Relaxed structures from a DFT study of Mg on In's site at the antiphase boundary on (110) in InP (F-43m)

They can include metastable forms and reference structures, such as a clean host or a free molecule. Learned potentials proposed many of the starting structures, and made any amorphous part.

A guest at one site (In95MgP96, charge -1), relaxed in r2SCAN:
192
Lattice="0 11.8138 0 -12.5304 0 0 0 0 33.4291" pbc="T T T"
P -8.353 4.756 1.003
P -4.177 4.756 1.003
P 0 4.758 1.006
P -8.357 10.667 1.007
P -4.173 10.667 1.007
P 0.001 10.665 0.988
In -10.443 3.279 1.097
In -6.265 3.28 1.091
In -2.087 3.279 1.097
In -10.445 9.188 1.092
In -6.265 9.198 1.087
In -2.084 9.188 1.091
In -8.361 0.334 3.095
In -4.168 0.334 3.095
In 0 0.304 3.093
In -8.351 6.247 3.082
In -4.178 6.247 3.082
In 0.001 6.238 3.094
P -10.449 1.808 3.186
P -6.265 1.803 3.18
P -2.081 1.808 3.186
P -10.441 7.713 3.182
P -6.265 7.724 3.176
P -2.089 7.713 3.181
P -8.344 4.776 5.15
P -4.185 4.776 5.15
P 0.001 4.758 5.158
P -8.36 10.672 5.163
P -4.17 10.672 5.163
P 0 10.685 5.168
In -10.425 3.302 5.3
In -6.265 3.301 5.281
In -2.104 3.302 5.3
In -10.468 9.221 5.284
In -6.265 9.219 5.28
In -2.062 9.221 5.284
Mg 0.001 0.331 7.194
In -8.369 0.202 7.341
In -4.16 0.202 7.341
In -8.352 6.095 7.338
In -4.177 6.095 7.338
In 0 6.098 7.335
P -10.433 1.735 7.361
P -6.265 1.715 7.356
P -2.096 1.734 7.361
P -10.435 7.626 7.361
P -6.265 7.634 7.359
P -2.095 7.626 7.361
In -12.529 10.241 9.175
P -10.43 2.718 9.346
P -6.265 2.703 9.344
P -2.1 2.718 9.346
P -10.461 8.611 9.349
P -6.264 8.62 9.348
P -2.067 8.612 9.349
In -8.35 4.244 9.374
In -4.18 4.244 9.374
In 0 4.236 9.364
In -8.372 10.136 9.356
In -4.156 10.136 9.356
In -10.467 1.116 11.411
In -6.265 1.115 11.419
In -2.063 1.116 11.411
In -10.438 7.035 11.409
In -6.265 7.038 11.426
In -2.091 7.036 11.409
P 0.001 5.57 11.546
P 0 11.44 11.497
P -8.361 11.477 11.538
P -4.169 11.477 11.538
P -8.347 5.569 11.556
P -4.182 5.57 11.556
P -10.443 2.615 13.518
P -6.265 2.611 13.524
P -2.086 2.615 13.518
P -10.445 8.527 13.518
P -6.265 8.535 13.525
P -2.085 8.527 13.518
In -8.353 4.086 13.616
In -4.176 4.086 13.615
In 0.001 4.093 13.611
In -8.359 10.004 13.607
In -4.17 10.004 13.607
In 0 10.016 13.59
In -10.445 1.144 15.611
In -6.265 1.139 15.614
In -2.084 1.144 15.611
In -10.442 7.054 15.607
In -6.265 7.052 15.61
In -2.087 7.054 15.607
P -8.353 5.575 15.696
P -4.176 5.575 15.696
P 0.001 5.576 15.696
P -8.356 11.482 15.697
P -4.173 11.482 15.697
P 0.001 11.479 15.695
P -10.442 2.622 17.71
P -6.265 2.621 17.71
P -2.088 2.622 17.71
P -10.442 8.527 17.71
P -6.265 8.528 17.71
P -2.087 8.527 17.71
In -8.353 4.099 17.782
In -4.176 4.099 17.782
In 0.001 4.099 17.782
In -8.354 10.004 17.781
In -4.175 10.004 17.781
In 0.001 10.006 17.78
In -10.442 1.142 19.784
In -6.265 1.141 19.784
In -2.087 1.141 19.784
In -10.441 7.048 19.784
In -6.265 7.049 19.784
In -2.088 7.048 19.784
P -8.353 5.573 19.886
P -4.177 5.573 19.886
P 0.001 5.573 19.886
P -8.353 11.479 19.885
P -4.176 11.479 19.885
P 0.001 11.479 19.885
P -10.441 2.611 21.866
P -6.265 2.611 21.866
P -2.088 2.611 21.866
P -10.442 8.518 21.866
P -6.265 8.518 21.866
P -2.088 8.518 21.866
In -8.353 4.079 21.978
In -4.176 4.079 21.978
In 0.001 4.079 21.978
In -8.353 9.986 21.978
In -4.176 9.986 21.978
In 0.001 9.986 21.977
In -10.442 1.288 24.047
In -6.265 1.287 24.048
In -2.088 1.288 24.047
In -10.442 7.195 24.047
In -6.265 7.195 24.047
In -2.088 7.195 24.047
P -8.353 5.655 24.068
P -4.176 5.655 24.068
P 0.001 5.654 24.068
P -8.353 11.562 24.068
P -4.176 11.562 24.068
P 0.001 11.561 24.067
In -10.441 3.139 26.083
In -6.265 3.139 26.083
In -2.088 3.139 26.083
P -8.353 4.679 26.061
P -4.177 4.679 26.061
P 0.001 4.679 26.062
In -10.442 9.046 26.083
In -6.265 9.047 26.083
In -2.088 9.046 26.083
P -8.353 10.586 26.062
P -4.176 10.586 26.062
P 0.001 10.586 26.06
In 0.001 0.348 28.149
In -8.354 0.347 28.153
In -4.176 0.347 28.153
In -8.353 6.254 28.152
In -4.177 6.254 28.152
In 0.001 6.254 28.153
P -10.441 1.816 28.264
P -6.265 1.815 28.264
P -2.088 1.816 28.264
P -10.441 7.722 28.264
P -6.265 7.723 28.264
P -2.088 7.722 28.264
P -8.352 4.761 30.244
P -4.177 4.761 30.244
P 0.001 4.761 30.244
P -8.354 10.668 30.245
P -4.176 10.668 30.245
P 0.001 10.667 30.238
In -10.441 3.286 30.346
In -6.265 3.284 30.347
In -2.088 3.286 30.346
In -10.442 9.191 30.346
In -6.265 9.193 30.346
In -2.088 9.191 30.346
In -8.356 0.329 32.35
In -4.174 0.329 32.35
In 0.001 0.33 32.339
In -8.353 6.235 32.348
In -4.177 6.235 32.348
P -10.442 1.808 32.42
P -6.265 1.804 32.42
P -2.087 1.808 32.42
In 0.001 6.234 32.35
P -10.441 7.711 32.419
P -6.265 7.714 32.42
P -2.088 7.711 32.419

A guest at one site (In95MgP96, charge -1), relaxed in r2SCAN:
192
Lattice="0 11.8138 0 -12.5304 0 0 0 0 33.4291" pbc="T T T"
P -12.522 4.759 1.01
P -8.357 4.759 1.01
P -4.174 4.757 1.008
P -8.349 10.66 0.997
P -4.174 10.673 1
P 0 10.66 0.997
In -10.44 3.26 1.112
In -6.269 3.286 1.095
In -2.079 3.286 1.095
In -10.44 9.187 1.088
In -6.259 9.195 1.081
In -2.089 9.195 1.081
In -12.494 0.349 3.069
In -8.385 0.349 3.069
In -4.174 0.347 3.083
In -8.341 6.231 3.111
In -4.174 6.248 3.089
In -0.007 6.231 3.111
P -10.439 1.824 3.201
P -6.271 1.803 3.18
P -2.078 1.803 3.179
P -10.44 7.708 3.173
P -6.261 7.725 3.17
P -2.087 7.725 3.17
P -12.497 4.748 5.144
P -8.382 4.748 5.144
P -4.174 4.76 5.149
P -12.524 10.683 5.15
P -8.355 10.683 5.15
P -4.175 10.677 5.153
Mg -10.44 3.298 5.276
In -6.291 3.335 5.262
In -2.057 3.335 5.262
In -10.44 9.209 5.265
In -6.27 9.218 5.269
In -2.08 9.218 5.27
In -12.495 0.211 7.328
In -8.387 0.211 7.328
In -4.176 0.206 7.323
P -6.272 1.729 7.345
P -2.079 1.728 7.345
In -8.35 6.081 7.29
In -4.176 6.098 7.318
In -0.002 6.081 7.29
P -10.441 1.764 7.361
P -10.441 7.624 7.35
P -6.267 7.631 7.355
P -2.085 7.631 7.355
P -6.27 2.708 9.338
P -2.083 2.708 9.338
In -12.516 4.246 9.346
In -8.368 4.246 9.347
In -4.177 4.239 9.35
P -10.442 8.612 9.337
P -6.261 8.613 9.344
P -2.092 8.613 9.344
In -8.35 10.152 9.342
In -0.003 10.152 9.342
P -10.442 2.692 9.369
In -4.176 10.156 9.351
In -10.443 1.127 11.431
In -6.27 1.127 11.414
In -2.085 1.127 11.414
In -10.443 7.034 11.415
In -6.266 7.031 11.418
In -2.09 7.031 11.419
P -8.354 5.567 11.541
P -4.178 5.563 11.54
P -0.001 5.567 11.541
P -8.355 11.469 11.541
P -4.178 11.478 11.542
P -0.001 11.469 11.541
P -10.444 2.619 13.535
P -6.268 2.619 13.521
P -2.088 2.619 13.521
P -10.444 8.527 13.521
P -6.265 8.525 13.523
P -2.092 8.525 13.523
In -8.356 4.097 13.613
In -4.178 4.092 13.612
In 0 4.097 13.613
In -8.354 10.002 13.612
In -4.178 10.004 13.611
In -0.003 10.002 13.612
In -10.444 1.145 15.622
In -6.268 1.145 15.613
In -2.089 1.145 15.613
In -10.444 7.053 15.613
In -6.266 7.051 15.614
In -2.091 7.051 15.615
P -8.355 5.576 15.698
P -4.179 5.573 15.697
P -0.002 5.576 15.698
P -8.356 11.481 15.698
P -4.179 11.483 15.697
P -0.002 11.481 15.698
P -10.444 2.622 17.717
P -6.268 2.621 17.711
P -2.09 2.621 17.711
P -10.444 8.529 17.712
P -6.267 8.528 17.712
P -2.091 8.528 17.712
In -8.356 4.099 17.786
In -4.179 4.098 17.785
In -0.002 4.099 17.786
In -8.355 10.005 17.786
In -4.179 10.006 17.785
In -0.003 10.005 17.786
In -10.444 1.141 19.79
In -6.268 1.142 19.787
In -2.09 1.142 19.787
In -10.444 7.049 19.787
In -6.267 7.049 19.788
In -2.091 7.049 19.788
P -8.355 5.573 19.887
P -4.179 5.572 19.886
P -0.002 5.573 19.887
P -8.356 11.479 19.887
P -4.179 11.48 19.886
P -0.002 11.479 19.887
P -10.444 2.612 21.868
P -6.267 2.612 21.867
P -2.09 2.612 21.867
P -10.444 8.518 21.867
P -6.266 8.518 21.867
P -2.091 8.518 21.867
In -8.355 4.08 21.982
In -4.179 4.079 21.982
In -0.002 4.08 21.982
In -8.355 9.986 21.982
In -4.179 9.987 21.981
In -0.002 9.986 21.982
In -10.443 1.289 24.051
In -6.266 1.289 24.051
In -2.089 1.289 24.051
P -8.354 5.656 24.069
P -4.178 5.655 24.069
P -0.001 5.656 24.069
In -10.443 7.196 24.051
In -6.266 7.196 24.051
In -2.09 7.196 24.051
P -8.354 11.563 24.068
P -4.178 11.563 24.068
P -0.001 11.563 24.068
In -10.442 3.142 26.085
In -6.266 3.141 26.087
In -2.088 3.141 26.087
P -8.354 4.681 26.062
P -4.177 4.68 26.062
P 0 4.681 26.062
In -10.442 9.048 26.086
In -6.265 9.048 26.086
In -2.089 9.048 26.086
P -8.354 10.587 26.061
P -4.177 10.588 26.062
P 0 10.587 26.061
In -8.353 0.348 28.155
In -4.176 0.348 28.156
In 0.001 0.348 28.155
In -8.353 6.256 28.156
In -4.176 6.255 28.156
In 0 6.256 28.156
P -10.441 1.817 28.262
P -6.265 1.816 28.265
P -2.087 1.816 28.265
P -10.441 7.724 28.264
P -6.264 7.724 28.264
P -2.088 7.724 28.264
P -12.529 4.763 30.244
P -8.352 4.763 30.244
P -4.175 4.759 30.244
P -12.529 10.668 30.243
P -8.352 10.668 30.243
P -4.175 10.669 30.245
In -10.441 3.287 30.345
In -6.266 3.286 30.348
In -2.085 3.286 30.348
In -10.441 9.192 30.349
In -6.264 9.193 30.348
In -2.087 9.193 30.348
In -12.524 0.331 32.349
In -8.356 0.331 32.349
In -4.175 0.337 32.347
P -10.44 1.812 32.414
P -6.266 1.808 32.42
P -2.084 1.808 32.42
In -12.528 6.231 32.357
In -8.352 6.231 32.357
In -4.175 6.233 32.351
P -10.44 7.709 32.417
P -6.262 7.709 32.416
P -2.087 7.709 32.417

A guest at one site (In95MgP96, charge -1), relaxed in r2SCAN:
192
Lattice="0 11.8138 0 -12.5304 0 0 0 0 33.4291" pbc="T T T"
P -8.353 4.761 0.998
P -4.176 4.761 0.998
P 0 4.751 1.002
P -8.361 10.666 1.011
P -4.169 10.666 1.011
P 0.001 10.683 1.027
In -10.437 3.271 1.114
In -6.265 3.288 1.089
In -2.093 3.271 1.114
In -10.473 9.208 1.074
In -6.265 9.208 1.083
In -2.056 9.209 1.073
Mg 0.001 0.342 3.074
In -8.38 0.366 3.079
In -4.15 0.366 3.079
In -8.357 6.249 3.073
In -4.172 6.249 3.073
In 0 6.243 3.075
P -10.469 1.792 3.176
P -6.265 1.801 3.174
P -2.061 1.792 3.176
P -10.443 7.719 3.169
P -6.265 7.719 3.17
P -2.087 7.719 3.169
P 0 4.765 5.149
P -8.361 10.671 5.141
P -4.168 10.671 5.141
P 0.001 10.687 5.113
In -10.432 3.297 5.225
In -2.099 3.297 5.225
P -8.35 4.781 5.154
P -4.18 4.781 5.154
In -6.265 3.31 5.253
In -10.474 9.224 5.266
In -6.265 9.223 5.257
In -2.055 9.224 5.265
In -8.362 0.192 7.31
In -4.168 0.193 7.31
In 0 0.17 7.29
P -10.448 1.729 7.339
P -6.265 1.724 7.345
P -2.082 1.729 7.339
In -8.35 6.104 7.326
In -4.179 6.104 7.326
In 0 6.099 7.316
P -10.438 7.633 7.355
P -6.264 7.643 7.354
P -2.091 7.634 7.354
P -10.442 2.702 9.334
P -6.265 2.7 9.338
P -2.088 2.701 9.334
In -8.353 4.24 9.35
In -4.176 4.24 9.35
In 0 4.242 9.347
P -10.445 8.615 9.345
P -6.265 8.62 9.345
P -2.085 8.615 9.345
In -8.357 10.157 9.349
In -4.173 10.157 9.349
In 0 10.166 9.351
In -10.443 1.129 11.417
In -6.265 1.125 11.419
In -2.086 1.129 11.417
In -10.442 7.034 11.418
In -6.265 7.034 11.418
In -2.087 7.034 11.418
P -8.353 5.565 11.54
P -4.176 5.565 11.54
P 0 5.565 11.539
P -8.355 11.475 11.542
P -4.175 11.474 11.542
P 0.001 11.474 11.548
P -10.442 2.621 13.522
P -6.265 2.62 13.521
P -2.088 2.62 13.522
P -10.442 8.525 13.523
P -6.265 8.526 13.522
P -2.088 8.525 13.523
In -8.353 4.096 13.614
In -4.176 4.096 13.614
In 0 4.097 13.613
In -8.354 10.002 13.613
In -4.176 10.002 13.614
In 0.001 10.002 13.618
In -10.442 1.146 15.615
In -6.265 1.145 15.615
In -2.088 1.146 15.615
In -10.441 7.052 15.617
In -6.265 7.053 15.616
In -2.088 7.052 15.617
P -8.353 5.576 15.698
P -4.177 5.576 15.698
P 0 5.576 15.698
P -8.353 11.482 15.697
P -4.176 11.482 15.697
P 0 11.483 15.7
P -10.441 2.622 17.712
P -6.265 2.621 17.712
P -2.088 2.622 17.712
P -10.442 8.529 17.713
P -6.265 8.529 17.712
P -2.088 8.529 17.713
In -8.353 4.099 17.787
In -4.177 4.099 17.787
In 0.001 4.099 17.787
In -8.353 10.006 17.787
In -4.176 10.006 17.787
In 0.001 10.006 17.789
In -10.441 1.142 19.79
In -6.265 1.142 19.79
In -2.088 1.142 19.79
In -10.441 7.049 19.79
In -6.265 7.049 19.79
In -2.088 7.049 19.79
P -8.353 5.573 19.887
P -4.177 5.573 19.887
P 0.001 5.573 19.887
P -8.353 11.48 19.887
P -4.176 11.48 19.887
P 0.001 11.48 19.888
P -10.441 2.612 21.868
P -6.265 2.611 21.868
P -2.088 2.612 21.868
P -10.441 8.519 21.868
P -6.265 8.519 21.868
P -2.088 8.519 21.868
In -8.353 4.08 21.985
In -4.177 4.08 21.985
In 0.001 4.08 21.985
In -8.353 9.987 21.985
In -4.176 9.987 21.985
In 0.001 9.987 21.984
In -10.442 1.29 24.054
In -6.265 1.29 24.054
In -2.088 1.29 24.054
P -8.353 5.656 24.069
P -4.177 5.656 24.069
P 0.001 5.656 24.069
In -10.441 7.197 24.054
In -6.265 7.197 24.054
In -2.088 7.197 24.054
P -8.353 11.563 24.07
P -4.176 11.563 24.07
P 0.001 11.563 24.067
In -10.442 3.142 26.09
In -6.265 3.141 26.09
In -2.088 3.142 26.09
P -8.353 4.681 26.063
P -4.177 4.681 26.063
P 0.001 4.681 26.063
In -10.442 9.049 26.089
In -6.265 9.049 26.09
In -2.087 9.049 26.089
P -8.353 10.587 26.064
P -4.176 10.587 26.064
P 0.001 10.589 26.061
In -8.355 0.348 28.16
In -4.174 0.348 28.16
In 0.001 0.349 28.156
In -8.353 6.254 28.159
In -4.176 6.254 28.159
In 0 6.254 28.16
P -10.442 1.817 28.267
P -6.265 1.813 28.266
P -2.088 1.817 28.267
P -10.441 7.722 28.265
P -6.265 7.723 28.267
P -2.088 7.722 28.265
P -8.353 4.757 30.244
P -4.177 4.757 30.244
P 0 4.759 30.246
P -8.356 10.669 30.249
P -4.174 10.669 30.249
P 0 10.67 30.239
In -6.265 9.199 30.349
In -10.443 3.282 30.357
In -6.265 3.282 30.351
In -2.087 3.282 30.357
In -10.445 9.193 30.351
In -2.084 9.193 30.351
In -8.351 6.239 32.345
In -4.179 6.239 32.345
In -8.36 0.333 32.358
In -4.169 0.333 32.358
In 0 0.302 32.371
P -10.449 1.805 32.426
P -6.265 1.803 32.422
P -2.081 1.805 32.426
In 0.001 6.235 32.353
P -10.438 7.707 32.416
P -6.265 7.718 32.418
P -2.091 7.707 32.416

A guest at one site (In95MgP96, charge -1), relaxed in r2SCAN:
192
Lattice="0 11.8138 0 -12.5304 0 0 0 0 33.4291" pbc="T T T"
P -12.499 4.741 0.997
P -8.384 4.741 0.997
P -4.176 4.752 0.998
P -12.528 10.674 1.001
P -8.355 10.674 1.001
P -4.176 10.671 1
Mg -10.441 3.28 1.083
In -6.293 3.318 1.073
In -2.059 3.317 1.073
In -10.441 9.194 1.076
In -6.27 9.201 1.077
In -2.083 9.201 1.077
In -8.347 6.229 3.037
In -0.006 6.229 3.037
In -12.5 0.351 3.081
In -8.383 0.351 3.081
In -4.176 0.351 3.069
In -4.176 6.246 3.062
P -10.441 1.823 3.16
P -6.272 1.808 3.162
P -2.08 1.808 3.162
P -10.441 7.707 3.168
P -6.264 7.718 3.172
P -2.088 7.718 3.172
P -12.524 4.774 5.141
P -8.358 4.774 5.141
P -4.176 4.769 5.143
P -8.348 10.668 5.15
P -4.176 10.681 5.147
P -0.004 10.668 5.15
In -10.441 3.284 5.235
In -6.272 3.307 5.245
In -2.08 3.307 5.245
In -10.441 9.207 5.249
In -6.261 9.21 5.258
In -2.091 9.21 5.258
In -12.525 0.192 7.317
In -8.358 0.192 7.317
In -4.176 0.195 7.32
P -6.267 1.729 7.347
P -2.086 1.729 7.347
In -12.528 6.094 7.314
In -8.355 6.094 7.314
In -4.176 6.093 7.318
P -10.441 7.634 7.35
P -10.442 1.735 7.355
P -6.263 7.631 7.352
P -2.089 7.631 7.352
P -6.266 2.703 9.341
P -2.086 2.703 9.341
P -10.441 8.611 9.342
P -6.264 8.611 9.342
P -2.088 8.611 9.342
P -10.441 2.703 9.35
In -12.528 4.245 9.353
In -8.355 4.245 9.353
In -4.176 4.241 9.353
In -8.353 10.153 9.352
In -4.176 10.152 9.353
In 0.001 10.153 9.352
In -10.441 1.125 11.426
In -6.266 1.125 11.421
In -2.087 1.125 11.421
In -10.441 7.033 11.422
In -6.264 7.033 11.422
In -2.088 7.033 11.422
P -8.353 5.566 11.543
P -4.176 5.564 11.542
P 0 5.566 11.543
P -8.353 11.47 11.544
P -4.176 11.472 11.543
P 0 11.47 11.544
P -10.441 2.619 13.526
P -6.265 2.618 13.523
P -2.088 2.618 13.523
P -10.441 8.525 13.524
P -6.264 8.525 13.524
P -2.088 8.525 13.524
In -8.353 4.095 13.617
In -4.176 4.094 13.617
In 0.001 4.095 13.617
In -8.353 10.001 13.618
In -4.176 10.002 13.617
In 0 10.001 13.618
In -10.441 1.144 15.62
In -6.265 1.144 15.619
In -2.088 1.144 15.619
In -10.441 7.051 15.62
In -6.264 7.051 15.62
In -2.088 7.051 15.62
P -8.353 5.574 15.699
P -4.176 5.574 15.699
P 0 5.574 15.699
P -8.353 11.481 15.699
P -4.176 11.481 15.699
P 0 11.481 15.699
P -10.441 2.621 17.713
P -6.265 2.621 17.713
P -2.088 2.621 17.713
P -10.441 8.528 17.713
P -6.264 8.528 17.713
P -2.088 8.528 17.713
In -8.353 4.098 17.791
In -4.176 4.097 17.791
In 0 4.098 17.791
In -8.353 10.005 17.791
In -4.176 10.005 17.791
In 0 10.005 17.791
In -10.442 1.141 19.792
In -6.265 1.141 19.794
In -2.088 1.141 19.794
In -10.442 7.048 19.793
In -6.264 7.048 19.793
In -2.088 7.048 19.793
P -8.353 5.572 19.889
P -4.176 5.572 19.889
P 0 5.572 19.889
P -8.353 11.479 19.889
P -4.176 11.479 19.889
P 0 11.479 19.889
P -10.442 2.612 21.867
P -6.265 2.611 21.87
P -2.088 2.611 21.87
P -10.442 8.518 21.869
P -6.264 8.518 21.869
P -2.088 8.518 21.869
In -8.353 4.08 21.989
In -4.176 4.079 21.989
In 0.001 4.08 21.989
In -8.353 9.986 21.988
In -4.176 9.987 21.988
In 0.001 9.986 21.988
In -10.441 1.291 24.055
In -6.265 1.29 24.058
In -2.087 1.29 24.058
P -8.353 5.658 24.07
P -4.176 5.657 24.071
P 0 5.658 24.07
In -10.441 7.198 24.058
In -6.264 7.198 24.057
In -2.088 7.198 24.057
P -8.353 11.563 24.07
P -4.176 11.564 24.071
P 0.001 11.563 24.07
In -10.441 3.144 26.088
In -6.267 3.143 26.093
In -2.085 3.143 26.093
P -8.353 4.683 26.064
P -4.176 4.678 26.063
P 0.001 4.683 26.064
In -10.441 9.05 26.094
In -6.265 9.05 26.093
In -2.088 9.05 26.093
P -8.353 10.589 26.064
P -4.176 10.589 26.065
P 0 10.589 26.064
In -12.525 0.352 28.161
In -8.358 0.352 28.161
In -4.176 0.356 28.158
In -12.529 6.25 28.17
In -8.354 6.25 28.17
In -4.176 6.251 28.162
P -10.442 1.824 28.262
P -6.267 1.82 28.269
P -2.086 1.82 28.269
P -10.441 7.72 28.266
P -6.264 7.719 28.265
P -2.089 7.719 28.265
P -8.351 10.663 30.24
P -4.176 10.675 30.243
P -0.002 10.663 30.24
P -12.523 4.761 30.255
P -8.36 4.761 30.255
P -4.176 4.76 30.251
In -6.262 9.199 30.343
In -2.091 9.199 30.343
In -10.441 3.261 30.376
In -6.272 3.29 30.357
In -2.081 3.291 30.357
In -10.442 9.191 30.351
In -12.498 0.345 32.334
In -8.385 0.345 32.334
In -4.176 0.346 32.345
P -10.441 1.818 32.447
P -6.273 1.803 32.423
P -2.08 1.803 32.423
In -8.345 6.228 32.376
In -4.176 6.245 32.352
In -0.008 6.228 32.376
P -10.442 7.708 32.417
P -6.263 7.722 32.412
P -2.089 7.722 32.412
